Relaxed crystal structures

Pt7Ag5B2 (P31m), relaxed in r2SCAN:
{"group": "P31m", "cell": {"a": 4.9, "c": 10.024}, "sites": [["B", "2b", "1/3", "2/3", 0], ["Pt", "3c", 0.3277, 0, 0.1408], ["Pt", "3c", 0.335, 0, 0.856], ["Pt", "1a", 0, 0, 0.3764], ["Ag", "2b", "1/3", "2/3", 0.3808], ["Ag", "3c", 0.6695, 0, 0.6153]]}

Pt10Ag7GaB2 (Cm), relaxed in r2SCAN:
{"group": "Cm", "cell": {"a": 4.891, "b": 8.463, "c": 14.696, "beta": 89.67}, "sites": [["B", "4b", 0, 0.3317, 0], ["Pt", "2a", 0.3423, 0, 0.0981], ["Pt", "4b", 0.3346, 0.3364, 0.097], ["Pt", "2a", 0.6719, 0, 0.2604], ["Ag", "4b", 0.67, 0.3336, 0.2589], ["Pt", "2a", -0.0048, 0, 0.4188], ["Pt", "4b", 0.0008, 0.3348, 0.4184], ["Ga", "2a", 0.3293, 0, 0.5537], ["Ag", "4b", 0.3292, 0.3328, 0.5791], ["Ag", "2a", 0.6591, 0, 0.7386], ["Ag", "4b", 0.6636, 0.3347, 0.7382], ["Pt", "2a", 0.3297, 0, 0.9037], ["Pt", "4b", 0.3333, 0.3342, 0.9027]]}

Pt5Ag4B (Cm), relaxed in r2SCAN:
{"group": "Cm", "cell": {"a": 4.88, "b": 8.451, "c": 14.779, "beta": 90}, "sites": [["B", "4b", 0, 0.3319, 0], ["Pt", "2a", 0.3441, 0, 0.0978], ["Pt", "4b", 0.3348, 0.336, 0.0966], ["Pt", "2a", 0.67, 0, 0.2596], ["Ag", "4b", 0.6686, 0.3334, 0.2577], ["Pt", "2a", -0.0035, 0, 0.4158], ["Pt", "4b", 0, 0.3347, 0.4162], ["Ag", "2a", 0.3321, 0, 0.5756], ["Ag", "4b", 0.3326, 0.3332, 0.5756], ["Ag", "2a", 0.6655, 0, 0.739], ["Ag", "4b", 0.6659, 0.3334, 0.7384], ["Pt", "2a", 0.3304, 0, 0.9036], ["Pt", "4b", 0.333, 0.334, 0.9027]]}

Pt3AgB (P-62m), relaxed in LDA:
{"group": "P-62m", "cell": {"a": 9.28, "c": 2.752}, "sites": [["Pt", "6k", 0.4831, 0.1656, 0.5], ["Pt", "3f", 0.1766, 0, 0], ["Ag", "3f", 0.6438, 0, 0], ["B", "2c", "1/3", "2/3", 0], ["B", "1b", 0, 0, 0.5]]}

Pt9Au6B2 (P31m), relaxed in r2SCAN:
{"group": "P31m", "cell": {"a": 4.893, "c": 12.493}, "sites": [["B", "2b", "1/3", "2/3", 0], ["Pt", "3c", 0.3333, 0, 0.1135], ["Pt", "3c", 0.3318, 0, 0.8862], ["Pt", "3c", 0.6664, 0, 0.3019], ["Au", "1a", 0, 0, 0.4913], ["Au", "2b", "1/3", "2/3", 0.493], ["Au", "3c", 0.6671, 0, 0.6909]]}

Pt9Au5GeB2 (P31m), relaxed in LDA:
{"group": "P31m", "cell": {"a": 4.819, "c": 12.371}, "sites": [["B", "2b", "1/3", "2/3", 0], ["Pt", "3c", 0.3295, 0, 0.1146], ["Pt", "3c", 0.3286, 0, 0.8859], ["Pt", "3c", 0.6631, 0, 0.3045], ["Ge", "1a", 0, 0, 0.4626], ["Au", "2b", "1/3", "2/3", 0.499], ["Au", "3c", 0.6684, 0, 0.6915]]}

ZrPt27Au17B6 (P3m1), relaxed in LDA:
{"group": "P3m1", "cell": {"a": 8.379, "c": 12.282}, "sites": [["B", "6e", 0.3327, -0.0005, 0], ["Pt", "3d", 0.2235, 0.7765, 0.114], ["Pt", "3d", 0.5561, 0.4439, 0.1148], ["Pt", "3d", 0.8896, 0.1104, 0.1154], ["Pt", "3d", 0.2232, 0.7768, 0.8842], ["Pt", "3d", 0.5565, 0.4435, 0.8852], ["Pt", "3d", 0.89, 0.11, 0.8848], ["Pt", "3d", 0.1118, 0.8882, 0.3066], ["Pt", "3d", 0.4442, 0.5558, 0.303], ["Pt", "3d", 0.7777, 0.2223, 0.3037], ["Zr", "1a", 0, 0, 0.4816], ["Au", "1b", "1/3", "2/3", 0.4938], ["Au", "1c", "2/3", "1/3", 0.4929], ["Au", "6e", 0.3333, 0, 0.4948], ["Au", "3d", 0.1107, 0.8893, 0.6883], ["Au", "3d", 0.4443, 0.5557, 0.691], ["Au", "3d", 0.7777, 0.2223, 0.6907]]}

Pt5Au4B (Cmcm), relaxed in r2SCAN:
{"group": "Cmcm", "cell": {"a": 2.838, "b": 9.35, "c": 23.179}, "sites": [["Au", "8f", 0, 0.1346, 0.0299], ["Au", "8f", 0, 0.4034, 0.0823], ["Pt", "8f", 0, 0.6783, 0.1379], ["Pt", "8f", 0, 0.9451, 0.1892], ["Pt", "4c", 0, 0.2105, 0.25], ["B", "4c", 0, 0.5349, 0.25]]}

Pt10Au5B2 (P31m), relaxed in r2SCAN:
{"group": "P31m", "cell": {"a": 4.884, "c": 12.425}, "sites": [["B", "2b", "1/3", "2/3", 0], ["Pt", "3c", 0.3319, 0, 0.1139], ["Pt", "3c", 0.3319, 0, 0.8851], ["Pt", "3c", 0.6685, 0, 0.3033], ["Pt", "1a", 0, 0, 0.4897], ["Au", "2b", "1/3", "2/3", 0.4945], ["Au", "3c", 0.6689, 0, 0.6891]]}

TaPt27Au17B6 (P3m1), relaxed in LDA:
{"group": "P3m1", "cell": {"a": 8.367, "c": 12.278}, "sites": [["B", "6e", 0.3321, -0.001, 0], ["Pt", "3d", 0.2233, 0.7767, 0.1152], ["Pt", "3d", 0.556, 0.444, 0.1149], ["Pt", "3d", 0.8896, 0.1104, 0.116], ["Pt", "3d", 0.223, 0.777, 0.8841], ["Pt", "3d", 0.5565, 0.4435, 0.8858], ["Pt", "3d", 0.8902, 0.1098, 0.8848], ["Pt", "3d", 0.1114, 0.8886, 0.3088], ["Pt", "3d", 0.4443, 0.5557, 0.3038], ["Pt", "3d", 0.777, 0.223, 0.3035], ["Ta", "1a", 0, 0, 0.4761], ["Au", "1b", "1/3", "2/3", 0.4941], ["Au", "1c", "2/3", "1/3", 0.4933], ["Au", "6e", 0.3315, 0.0004, 0.4954], ["Au", "3d", 0.11, 0.89, 0.6867], ["Au", "3d", 0.4443, 0.5557, 0.6912], ["Au", "3d", 0.7774, 0.2226, 0.6917]]}

Pt5Ag4B (P31m), relaxed in r2SCAN:
{"group": "P31m", "cell": {"a": 4.874, "c": 14.813}, "sites": [["B", "2b", "1/3", "2/3", 0], ["Pt", "3c", 0.3318, 0, 0.0969], ["Ag", "3c", 0.6667, 0, 0.2612], ["Pt", "3c", 0.3304, 0, 0.4212], ["Pt", "1a", 0, 0, 0.5781], ["Ag", "2b", "1/3", "2/3", 0.58], ["Ag", "3c", 0.6695, 0, 0.739], ["Pt", "3c", 0.3337, 0, 0.903]]}

Pt13Ag2Au3B2 (P31m), relaxed in r2SCAN:
{"group": "P31m", "cell": {"a": 4.862, "c": 14.716}, "sites": [["B", "2b", "1/3", "2/3", 0], ["Pt", "3c", 0.3328, 0, 0.0968], ["Pt", "3c", 0.6695, 0, 0.2576], ["Pt", "1a", 0, 0, 0.4125], ["Ag", "2b", "1/3", "2/3", 0.4167], ["Au", "3c", 0.3305, 0, 0.5774], ["Pt", "3c", 0.6669, 0, 0.7417], ["Pt", "3c", 0.3308, 0, 0.9038]]}

Pt10Au3Hg2B2 (P31m), relaxed in LDA:
{"group": "P31m", "cell": {"a": 4.852, "c": 12.299}, "sites": [["B", "2b", "1/3", "2/3", 0], ["Pt", "3c", 0.3327, 0, 0.1145], ["Pt", "3c", 0.332, 0, 0.8855], ["Pt", "3c", 0.6698, 0, 0.3025], ["Pt", "1a", 0, 0, 0.4921], ["Hg", "2b", "1/3", "2/3", 0.4931], ["Au", "3c", 0.6685, 0, 0.6918]]}

Pt19Ag6Au5B4 (Pm), relaxed in r2SCAN:
{"group": "Pm", "cell": {"a": 4.875, "b": 8.456, "c": 12.421, "beta": 90.39}, "sites": [["B", "2c", 0, 0.3325, 0], ["B", "2c", 0.5006, 0.1673, 0.0002], ["Pt", "1a", 0.3345, 0, 0.1143], ["Pt", "1b", 0.8354, 0.5, 0.1146], ["Pt", "2c", 0.3364, 0.334, 0.1147], ["Pt", "2c", 0.8364, 0.1664, 0.1141], ["Pt", "1a", 0.6708, 0, 0.3046], ["Pt", "1b", 0.1707, 0.5, 0.3043], ["Pt", "2c", 0.6707, 0.3327, 0.3054], ["Pt", "2c", 0.1715, 0.1664, 0.3057], ["Ag", "1a", 0.0036, 0, 0.4977], ["Ag", "1b", 0.5065, 0.5, 0.4961], ["Au", "2c", 0.0078, 0.334, 0.496], ["Au", "2c", 0.5079, 0.1653, 0.4985], ["Pt", "1a", 0.6694, 0, 0.6924], ["Au", "1b", 0.1705, 0.5, 0.6917], ["Ag", "2c", 0.6704, 0.3318, 0.6911], ["Ag", "2c", 0.1698, 0.1655, 0.6906], ["Pt", "1a", 0.3386, 0, 0.8837], ["Pt", "1b", 0.8313, 0.5, 0.8852], ["Pt", "2c", 0.3336, 0.3349, 0.8855], ["Pt", "2c", 0.8342, 0.1631, 0.8843]]}

Pt19Ag6Au5B4 (P31m), relaxed in r2SCAN:
{"group": "P31m", "cell": {"a": 4.87, "c": 24.942}, "sites": [["B", "2b", "1/3", "2/3", 0], ["Pt", "3c", 0.333, 0, 0.0569], ["Pt", "3c", 0.6677, 0, 0.1524], ["Ag", "1a", 0, 0, 0.2466], ["Ag", "2b", "1/3", "2/3", 0.2468], ["Pt", "3c", 0.3333, 0, 0.3414], ["Ag", "3c", 0.6688, 0, 0.436], ["Pt", "1a", 0, 0, 0.5326], ["Au", "2b", "1/3", "2/3", 0.5319], ["Au", "3c", 0.3315, 0, 0.6318], ["Pt", "3c", 0.6668, 0, 0.7304], ["B", "2b", "1/3", "2/3", 0.7877], ["Pt", "3c", 0.6688, 0, 0.8447], ["Pt", "3c", 0.3302, 0, 0.9427]]}

Pt19Ag6Au5B4 (P1), relaxed in r2SCAN:
{"group": "P1", "cell": {"a": 4.924, "b": 8.561, "c": 12.213, "alpha": 90.07, "beta": 90.69, "gamma": 90.12}, "sites": [["B", "1a", 0, 0.3333, 0.1035], ["B", "1a", 0.4977, 0.8345, 0.1037], ["B", "1a", 0.0035, 0.6674, 0.8894], ["B", "1a", 0.5054, 0.1676, 0.8896], ["Pt", "1a", 0.6784, 0.0058, 0.0011], ["Pt", "1a", 0.6595, 0.3442, -0.004], ["Pt", "1a", 0.6616, 0.6658, -0.0043], ["Pt", "1a", 0.1602, 0.1655, -0.0056], ["Pt", "1a", 0.1792, 0.5059, 0.0011], ["Pt", "1a", 0.1588, 0.8447, -0.0045], ["Pt", "1a", 0.3321, 0.0044, 0.2061], ["Pt", "1a", 0.3471, 0.3307, 0.2047], ["Pt", "1a", 0.3323, 0.6632, 0.2052], ["Pt", "1a", 0.8324, 0.1624, 0.2049], ["Pt", "1a", 0.8323, 0.5048, 0.2044], ["Pt", "1a", 0.8451, 0.8316, 0.2049], ["Pt", "1a", 0.3442, -0.0097, 0.7876], ["Pt", "1a", 0.3295, 0.3334, 0.7868], ["Pt", "1a", 0.3449, 0.6595, 0.7882], ["Pt", "1a", 0.8443, 0.1568, 0.7858], ["Pt", "1a", 0.8363, 0.4894, 0.7895], ["Pt", "1a", 0.8325, 0.8341, 0.7853], ["Ag", "1a", 0.004, -0.001, 0.4008], ["Ag", "1a", 0.5062, 0.4992, 0.3998], ["Au", "1a", 0.0063, 0.3328, 0.398], ["Au", "1a", 0.0061, 0.6658, 0.3987], ["Au", "1a", 0.5067, 0.1654, 0.401], ["Au", "1a", 0.5066, 0.8336, 0.402], ["Pt", "1a", 0.6678, -0.0015, 0.5942], ["Au", "1a", 0.1678, 0.4982, 0.5938], ["Ag", "1a", 0.6696, 0.3285, 0.5947], ["Ag", "1a", 0.6707, 0.665, 0.5945], ["Ag", "1a", 0.1711, 0.1624, 0.5938], ["Ag", "1a", 0.1685, 0.8315, 0.5944]]}

Pt19Ag6Au5B4 (Cm), relaxed in r2SCAN:
{"group": "Cm", "cell": {"a": 4.874, "b": 8.439, "c": 24.904, "beta": 90.25}, "sites": [["B", "4b", 0, 0.3333, 0], ["Pt", "2a", 0.3355, 0, 0.0571], ["Pt", "4b", 0.3359, 0.3335, 0.057], ["Pt", "2a", 0.6695, 0, 0.1526], ["Pt", "4b", 0.6677, 0.334, 0.1525], ["Ag", "2a", 0.0032, 0, 0.2468], ["Ag", "4b", 0.0026, 0.3331, 0.2469], ["Pt", "2a", 0.3394, 0, 0.3415], ["Pt", "4b", 0.3378, 0.3336, 0.3415], ["Au", "2a", 0.6736, 0, 0.4362], ["Ag", "4b", 0.6709, 0.3343, 0.4366], ["Pt", "2a", -0.0045, 0, 0.5335], ["Au", "4b", -0.0021, 0.3333, 0.5334], ["Ag", "2a", 0.3434, 0, 0.6315], ["Au", "4b", 0.3465, 0.3342, 0.6321], ["Pt", "2a", 0.6789, 0, 0.7299], ["Pt", "4b", 0.6773, 0.3329, 0.73], ["B", "4b", 0.0101, 0.3343, 0.7876], ["Pt", "2a", 0.6825, 0, 0.8445], ["Pt", "4b", 0.6779, 0.3342, 0.8446], ["Pt", "2a", 0.3268, 0, 0.9429], ["Pt", "4b", 0.3317, 0.3349, 0.9427]]}
